Relaxed structures from a DFT study of the fcc Cu(111) / CrB-type HfAl(001) junction

They can include metastable forms and reference structures, such as a clean host or a free molecule. Learned potentials proposed many of the starting structures, and made any amorphous part.

The stack (30 Al, 91 Cu and 30 Hf atoms), relaxed in r2SCAN under constraints:
151
Lattice="6.5946 0 0 1.5292 15.9773 0 0 0 33" pbc="T T F"
Cu 2.97 0.694 6.5
Cu 0.621 1.535 6.5
Cu 4.866 2.376 6.5
Cu 2.517 3.217 6.5
Cu 6.762 4.058 6.5
Cu 4.413 4.899 6.5
Cu 2.064 5.74 6.5
Cu 6.31 6.58 6.5
Cu 3.961 7.421 6.5
Cu 1.611 8.262 6.5
Cu 5.857 9.103 6.5
Cu 3.508 9.944 6.5
Cu 1.159 10.785 6.5
Cu 5.404 11.626 6.5
Cu 3.055 12.467 6.5
Cu 7.301 13.308 6.5
Cu 4.952 14.149 6.5
Cu 2.602 14.99 6.5
Cu 6.848 15.83 6.5
Cu 1.527 0.387 8.563
Cu 5.772 1.228 8.563
Cu 3.423 2.069 8.563
Cu 1.074 2.91 8.563
Cu 5.319 3.751 8.563
Cu 2.97 4.592 8.563
Cu 0.621 5.433 8.563
Cu 4.867 6.273 8.563
Cu 2.518 7.114 8.563
Cu 6.763 7.955 8.563
Cu 4.414 8.796 8.563
Cu 2.065 9.637 8.563
Cu 6.31 10.478 8.563
Cu 3.961 11.319 8.563
Cu 1.612 12.16 8.563
Cu 5.858 13.001 8.563
Cu 3.509 13.842 8.563
Cu 7.754 14.683 8.563
Cu 5.405 15.523 8.563
Cu 0.098 0.07 10.565
Cu 4.343 0.917 10.578
Cu 2.016 1.747 10.579
Cu 6.252 2.618 10.574
Cu 3.891 3.444 10.574
Cu 1.566 4.304 10.633
Cu 5.791 5.122 10.599
Cu 3.437 5.987 10.644
Cu 1.095 6.801 10.612
Cu 5.329 7.659 10.629
Cu 2.975 8.499 10.634
Cu 2.491 11.015 10.635
Cu 4.383 12.647 10.629
Cu 2.042 13.517 10.647
Cu 6.299 14.335 10.603
Cu 3.957 15.201 10.603
Cu 7.222 9.341 10.651
Cu 4.859 10.171 10.655
Cu 6.744 11.86 10.679
Cu 6.791 15.709 12.544
Cu 0.597 1.447 12.551
Cu 4.839 2.296 12.598
Cu 2.494 3.063 12.632
Cu 4.348 4.768 12.615
Cu 6.247 6.457 12.631
Cu 4.837 14.002 12.614
Cu 2.962 0.547 12.668
Cu 6.757 3.991 12.656
Cu 3.896 7.385 12.732
Cu 1.531 8.118 12.686
Cu 5.795 9.053 12.721
Cu 3.358 9.923 12.702
Cu 2.485 14.923 12.656
Cu 2.011 5.656 12.796
Cu 7.618 10.767 12.759
Cu 5.303 11.541 12.788
Cu 2.901 12.404 12.764
Cu 7.17 13.253 12.882
Cu 5.809 1.009 14.5
Cu 1.545 0.368 14.641
Cu 1.054 2.739 14.643
Cu 4.799 6.032 14.621
Cu 3.433 13.958 14.645
Cu 5.71 15.08 14.622
Cu 5.382 3.669 14.658
Cu 2.915 4.316 14.693
Cu 6.498 7.703 14.694
Cu 4.251 8.992 14.691
Cu 1.624 9.445 14.682
Cu 3.597 1.794 14.754
Cu 3.968 11.507 14.857
Cu 2.527 6.926 14.962
Cu 1.268 11.989 15.078
Hf 0.777 5.024 16.316
Al 5.757 13.082 16.278
Hf 6.075 10.219 16.43
Al 6.029 2.319 16.592
Al 4.613 7.606 16.591
Hf 7.718 15.366 16.56
Al 2.41 2.521 16.68
Al 1.11 7.811 16.725
Al 2.878 12.995 16.68
Hf 4.335 15.598 16.837
Hf 4.294 4.786 16.942
Hf 2.819 10.121 16.878
Hf 7.605 12.083 18.62
Al 6.08 14.562 18.75
Hf 4.34 1.513 18.779
Al 6.178 3.849 18.781
Al 2.416 3.988 18.801
Hf 2.769 6.838 18.796
Al 4.605 9.199 18.788
Al 0.951 9.255 18.816
Hf 4.418 12.053 18.806
Al 2.622 14.493 18.806
Hf 1.049 1.312 18.88
Hf 6.055 6.648 18.856
Hf 4.369 4.831 20.85
Al 2.721 2.387 20.93
Al 6.014 2.376 20.938
Al 1.09 7.717 20.932
Al 4.402 7.698 20.938
Hf 2.748 10.144 20.868
Al 2.65 12.985 20.906
Al 6.041 13.043 20.901
Hf 4.322 15.495 20.891
Hf 1.054 4.889 21.043
Hf 6.024 10.221 21.011
Hf 7.624 15.522 20.982
Hf 1.114 1.396 23.059
Hf 4.411 1.396 23.059
Al 2.752 3.867 23.059
Al 6.05 3.867 23.059
Hf 2.723 6.721 23.059
Hf 6.02 6.721 23.059
Al 1.064 9.193 23.059
Al 4.361 9.193 23.059
Hf 4.331 12.047 23.059
Hf 7.629 12.047 23.059
Al 2.673 14.519 23.059
Al 5.97 14.519 23.059
Al 2.759 2.355 25.189
Al 6.056 2.355 25.189
Hf 1.1 4.827 25.189
Hf 4.398 4.827 25.189
Al 1.071 7.681 25.189
Al 4.368 7.681 25.189
Hf 2.709 10.153 25.189
Hf 6.007 10.153 25.189
Al 2.679 13.006 25.189
Al 5.977 13.006 25.189
Hf 4.318 15.478 25.189
Hf 7.615 15.478 25.189

One of the parted halves (95 Cu atoms), relaxed in r2SCAN with the first 38 atoms held:
95
Lattice="6.5946 0 0 1.5292 15.9773 0 0 0 33" pbc="T T F"
Cu 2.97 0.694 6.5
Cu 0.621 1.535 6.5
Cu 4.866 2.376 6.5
Cu 2.517 3.217 6.5
Cu 6.762 4.058 6.5
Cu 4.413 4.899 6.5
Cu 2.064 5.74 6.5
Cu 6.31 6.58 6.5
Cu 3.961 7.421 6.5
Cu 1.611 8.262 6.5
Cu 5.857 9.103 6.5
Cu 3.508 9.944 6.5
Cu 1.159 10.785 6.5
Cu 5.404 11.626 6.5
Cu 3.055 12.467 6.5
Cu 7.301 13.308 6.5
Cu 4.952 14.149 6.5
Cu 2.602 14.99 6.5
Cu 6.848 15.83 6.5
Cu 1.527 0.387 8.563
Cu 5.772 1.228 8.563
Cu 3.423 2.069 8.563
Cu 1.074 2.91 8.563
Cu 5.319 3.751 8.563
Cu 2.97 4.592 8.563
Cu 0.621 5.433 8.563
Cu 4.867 6.273 8.563
Cu 2.518 7.114 8.563
Cu 6.763 7.955 8.563
Cu 4.414 8.796 8.563
Cu 2.065 9.637 8.563
Cu 6.31 10.478 8.563
Cu 3.961 11.319 8.563
Cu 1.612 12.16 8.563
Cu 5.858 13.001 8.563
Cu 3.509 13.842 8.563
Cu 7.754 14.683 8.563
Cu 5.405 15.523 8.563
Cu 0.087 0.079 10.616
Cu 4.332 0.919 10.616
Cu 1.983 1.76 10.616
Cu 6.229 2.601 10.616
Cu 3.879 3.442 10.616
Cu 1.531 4.283 10.616
Cu 5.776 5.124 10.616
Cu 3.427 5.965 10.616
Cu 1.078 6.806 10.616
Cu 5.323 7.647 10.616
Cu 2.974 8.488 10.616
Cu 7.219 9.329 10.616
Cu 4.87 10.17 10.616
Cu 2.521 11.011 10.616
Cu 6.766 11.851 10.616
Cu 4.417 12.692 10.616
Cu 2.068 13.533 10.616
Cu 6.314 14.374 10.616
Cu 3.965 15.215 10.616
Cu 2.893 0.611 12.67
Cu 0.544 1.452 12.67
Cu 4.789 2.293 12.671
Cu 2.44 3.134 12.671
Cu 6.686 3.974 12.67
Cu 4.336 4.815 12.67
Cu 1.987 5.656 12.67
Cu 6.233 6.497 12.671
Cu 3.883 7.338 12.67
Cu 1.534 8.179 12.67
Cu 5.78 9.02 12.67
Cu 3.43 9.861 12.67
Cu 1.081 10.702 12.67
Cu 5.326 11.543 12.67
Cu 2.978 12.384 12.67
Cu 7.223 13.224 12.671
Cu 4.874 14.065 12.671
Cu 2.525 14.906 12.67
Cu 6.771 15.747 12.67
Cu 1.452 0.307 14.708
Cu 5.698 1.148 14.708
Cu 3.349 1.989 14.708
Cu 1 2.83 14.708
Cu 5.246 3.671 14.708
Cu 2.896 4.512 14.708
Cu 0.547 5.353 14.708
Cu 4.793 6.194 14.708
Cu 2.443 7.035 14.708
Cu 6.689 7.876 14.708
Cu 4.34 8.717 14.708
Cu 1.99 9.557 14.708
Cu 6.236 10.398 14.708
Cu 3.887 11.239 14.708
Cu 1.538 12.08 14.708
Cu 5.783 12.921 14.708
Cu 3.434 13.762 14.708
Cu 7.68 14.603 14.708
Cu 5.331 15.444 14.708

One of the parted halves (30 Al and 30 Hf atoms), relaxed in r2SCAN with the first 24 atoms held:
60
Lattice="6.5946 0 0 1.5292 15.9773 0 0 0 33" pbc="T T F"
Hf 2.328 2.026 23.387
Hf 5.625 2.026 23.387
Al 0.669 4.498 23.387
Al 3.966 4.498 23.387
Hf 3.937 7.352 23.387
Hf 7.234 7.352 23.387
Al 2.278 9.823 23.387
Al 5.575 9.823 23.387
Hf 2.248 12.677 23.387
Hf 5.546 12.677 23.387
Al 3.887 15.149 23.387
Al 7.184 15.149 23.387
Hf 0.706 0.131 25.516
Hf 4.003 0.131 25.516
Al 0.676 2.985 25.516
Al 3.973 2.985 25.516
Hf 2.315 5.457 25.516
Hf 5.612 5.457 25.516
Al 2.285 8.311 25.516
Al 5.582 8.311 25.516
Hf 3.923 10.783 25.516
Hf 7.221 10.783 25.516
Al 3.894 13.637 25.516
Al 7.191 13.637 25.516
Al 0.655 3.146 16.878
Al 3.978 3.146 16.878
Al 2.301 8.469 16.878
Al 5.553 8.473 16.879
Al 3.885 13.8 16.879
Al 7.184 13.794 16.878
Hf 0.705 0.205 17.173
Hf 4.002 0.205 17.171
Hf 2.314 5.526 17.174
Hf 5.61 5.535 17.17
Hf 7.22 10.85 17.172
Hf 3.923 10.862 17.172
Hf 5.626 2.049 19.072
Hf 2.329 2.057 19.063
Hf 3.937 7.375 19.076
Hf 7.235 7.382 19.06
Hf 2.248 12.704 19.067
Hf 5.547 12.704 19.067
Al 0.663 4.506 19.163
Al 3.969 4.503 19.163
Al 2.278 9.83 19.163
Al 5.572 9.83 19.163
Al 3.886 15.157 19.163
Al 7.181 15.154 19.163
Hf 0.704 0.165 21.267
Hf 4.003 0.165 21.268
Al 0.679 2.997 21.253
Al 3.973 2.996 21.254
Hf 2.314 5.49 21.266
Hf 5.611 5.491 21.27
Al 2.282 8.322 21.254
Al 5.587 8.322 21.254
Hf 3.923 10.816 21.268
Hf 7.22 10.817 21.267
Al 3.895 13.648 21.253
Al 7.192 13.648 21.254
